Relaxed crystal structures

BiRu2O5 (P4/mmm), relaxed in r2SCAN+rVV10:
{"group": "P4/mmm", "cell": {"a": 3.78, "c": 6.719}, "sites": [["Bi", "1a", 0, 0, 0], ["Ru", "2h", 0.5, 0.5, 0.3319], ["O", "1c", 0.5, 0.5, 0], ["O", "4i", 0, 0.5, 0.2773]]}

BiRu2O5 (P21/m), relaxed in r2SCAN+rVV10:
{"group": "P2_1/m", "cell": {"a": 3.204, "b": 11.707, "c": 5.155, "beta": 104.5}, "sites": [["Bi", "2e", 0.1514, 0.25, 0.0511], ["Ru", "4f", 0.1955, 0.5884, 0.442], ["O", "2e", 0.7276, 0.25, 0.402], ["O", "4f", 0.1881, 0.0686, 0.2988], ["O", "4f", 0.4028, 0.1264, 0.7888]]}

BiRu2O5 (Pnma), relaxed in r2SCAN+rVV10:
{"group": "Pnma", "cell": {"a": 7.191, "b": 10.139, "c": 5.058}, "sites": [["Bi", "4c", 0.242, 0.25, 0.7753], ["Ru", "8d", 0.927, 0.0587, 0.2413], ["O", "4c", 0.8852, 0.25, 0.1021], ["O", "8d", 0.1773, 0.0465, 0.0862], ["O", "8d", 0.0245, 0.1172, 0.5964]]}

BiRu2O5 (Pnn2), relaxed in r2SCAN+rVV10:
{"group": "Pnn2", "cell": {"a": 10.973, "b": 11.115, "c": 3.202}, "sites": [["Bi", "4c", 0.1449, 0.1402, 0], ["Ru", "4c", 0.0712, 0.6918, 0.1229], ["Ru", "4c", 0.1882, 0.428, 0.6248], ["O", "4c", 0.0165, 0.7936, 0.6265], ["O", "4c", 0.088, 0.3827, 0.1244], ["O", "4c", 0.1254, 0.5937, 0.6227], ["O", "4c", 0.2069, 0.981, 0.6292], ["O", "4c", 0.2445, 0.7581, 0.1139]]}

BiRu2O5 (P21), relaxed in r2SCAN+rVV10:
{"group": "P2_1", "cell": {"a": 10.529, "b": 5.508, "c": 10.327, "beta": 96.59}, "sites": [["Ru", "2a", 0.5039, 0.25, -0.004], ["Ru", "2a", -0.0012, -0.0004, 0.5042], ["Ru", "2a", 0.7701, -0.0224, -0.0016], ["Ru", "2a", 0.7715, 0.5243, 0.003], ["Ru", "2a", 0.9773, 0.2697, 0.7739], ["Ru", "2a", 0.9801, 0.7308, 0.7724], ["O", "2a", 0.1587, 0.2438, 0.1174], ["O", "2a", 0.1699, 0.7541, 0.1102], ["O", "2a", 0.4072, 0.0034, 0.1038], ["O", "2a", 0.4089, 0.4949, 0.1061], ["O", "2a", 0.691, 0.249, 0.0893], ["O", "2a", 0.6762, 0.7541, 0.1062], ["O", "2a", 0.9218, -0.0045, 0.1162], ["O", "2a", 0.93, 0.5038, 0.1278], ["O", "2a", 0.9133, 0.2454, 0.3764], ["O", "2a", 0.9145, 0.756, 0.3734], ["O", "2a", 0.89, -0.0026, 0.6621], ["O", "2a", 0.8827, 0.5, 0.6437], ["Bi", "2a", 0.6637, 0.1469, 0.6945], ["Bi", "2a", 0.2881, 0.1471, 0.5242], ["Bi", "2a", 0.5626, 0.1423, 0.2845], ["O", "2a", 0.459, 0.2702, 0.6559], ["O", "2a", 0.386, 0.268, 0.3577], ["O", "2a", 0.6567, 0.2762, 0.4809]]}

BiRu2O5 (Pnma), relaxed in r2SCAN+rVV10:
{"group": "Pnma", "cell": {"a": 7.262, "b": 10.277, "c": 4.833}, "sites": [["Bi", "4c", 0.2434, 0.25, 0.2105], ["Ru", "8d", 0.0652, 0.553, 0.2249], ["O", "4c", 0.4005, 0.25, 0.5896], ["O", "8d", 0.0218, 0.1186, 0.4096], ["O", "8d", 0.1894, 0.0516, 0.9118]]}

BiRu2O5 (Pnma), relaxed in r2SCAN+rVV10:
{"group": "Pnma", "cell": {"a": 5.539, "b": 12.134, "c": 5.348}, "sites": [["Bi", "4c", 0.3128, 0.25, 0.016], ["Ru", "8d", 0.8663, 0.0824, 0.0076], ["O", "4c", 0.8911, 0.25, 0.9002], ["O", "8d", 0.1828, 0.0613, 0.8235], ["O", "8d", 0.0814, 0.1328, 0.2946]]}

YRu2O5 (Pnma), no spin, relaxed in r2SCAN+rVV10:
{"group": "Pnma", "cell": {"a": 7.222, "b": 9.989, "c": 4.803}, "sites": [["Y", "4c", 0.2383, 0.25, 0.19], ["Ru", "8d", 0.0644, 0.5545, 0.2212], ["O", "4c", 0.4032, 0.25, 0.5733], ["O", "8d", 0.0178, 0.1206, 0.4122], ["O", "8d", 0.1915, 0.0612, 0.9183]]}

YRu2O5 (Pnma), no spin, relaxed in r2SCAN+rVV10:
{"group": "Pnma", "cell": {"a": 5.56, "b": 12.025, "c": 5.175}, "sites": [["Y", "4c", 0.2989, 0.25, 0.0266], ["Ru", "8d", 0.8705, 0.0844, 0.0061], ["O", "4c", 0.9037, 0.25, 0.884], ["O", "8d", 0.1879, 0.0608, 0.8291], ["O", "8d", 0.0765, 0.1358, 0.3089]]}

BiRu2O5 (P21/c), relaxed in r2SCAN+rVV10:
{"group": "P2_1/c", "cell": {"a": 9.781, "b": 7.247, "c": 11.418, "beta": 116.26}, "sites": [["Bi", "4e", 0.7338, 0.2438, 0.2456], ["Bi", "4e", 0.2294, 0.2427, 0.2518], ["Ru", "4e", 0.9154, 0.9355, 0.0515], ["Ru", "4e", 0.4099, 0.9288, 0.0613], ["Ru", "4e", 0.8891, 0.4367, 0.0508], ["Ru", "4e", 0.3907, 0.4298, 0.0541], ["O", "4e", 0.9835, 0.1911, 0.0527], ["O", "4e", 0.4796, 0.1792, 0.0449], ["O", "4e", 0.8206, 0.6918, 0.0503], ["O", "4e", 0.3204, 0.6828, 0.0542], ["O", "4e", 0.7654, 0.0283, 0.1126], ["O", "4e", 0.2602, 0.0214, 0.1229], ["O", "4e", 0.1047, 0.5208, 0.1203], ["O", "4e", 0.6049, 0.5192, 0.1162], ["O", "4e", 0.0811, 0.9027, 0.2524], ["O", "4e", 0.5769, 0.8913, 0.2509]]}

BiRu2O5 (P-1), relaxed in r2SCAN+rVV10:
{"group": "P-1", "cell": {"a": 4.977, "b": 8.669, "c": 9.963, "alpha": 115.26, "beta": 91.23, "gamma": 95.21}, "sites": [["Bi", "2i", 0.2314, 0.4844, 0.1243], ["Bi", "2i", 0.2473, 0.8609, 0.8714], ["Ru", "2i", 0.1964, 0.9504, 0.2544], ["Ru", "2i", 0.2299, 0.3966, 0.4945], ["Ru", "2i", 0.2356, 0.7599, 0.5039], ["Ru", "2i", 0.2625, 0.1974, 0.7405], ["O", "2i", 0.0483, 0.1737, 0.3468], ["O", "2i", 0.0688, 0.8619, 0.3908], ["O", "2i", 0.072, 0.5158, 0.3731], ["O", "2i", 0.1273, 0.1098, 0.8882], ["O", "2i", 0.1609, 0.4354, 0.884], ["O", "2i", 0.3435, 0.0423, 0.1126], ["O", "2i", 0.3806, 0.7295, 0.1405], ["O", "2i", 0.4223, 0.6397, 0.6117], ["O", "2i", 0.4372, 0.9827, 0.6406], ["O", "2i", 0.4308, 0.2994, 0.6146]]}

YRu2O5 (P-1), no spin, relaxed in r2SCAN+rVV10:
{"group": "P-1", "cell": {"a": 4.972, "b": 8.462, "c": 9.683, "alpha": 116.67, "beta": 87.02, "gamma": 95.1}, "sites": [["Y", "2i", 0.2485, 0.4598, 0.106], ["Y", "2i", 0.2349, 0.8848, 0.8646], ["Ru", "2i", 0.2298, 0.9398, 0.2298], ["Ru", "2i", 0.2283, 0.396, 0.4961], ["Ru", "2i", 0.2405, 0.7604, 0.5025], ["Ru", "2i", 0.227, 0.2177, 0.7568], ["O", "2i", 0.0597, 0.1692, 0.3449], ["O", "2i", 0.0965, 0.8455, 0.3717], ["O", "2i", 0.0948, 0.5078, 0.3607], ["O", "2i", 0.0571, 0.1619, 0.9339], ["O", "2i", 0.1693, 0.4756, 0.8829], ["O", "2i", 0.3334, 0.0784, 0.1084], ["O", "2i", 0.4435, 0.7136, 0.1162], ["O", "2i", 0.4093, 0.6444, 0.6209], ["O", "2i", 0.4078, 0.9817, 0.6676], ["O", "2i", 0.4106, 0.2906, 0.6109]]}
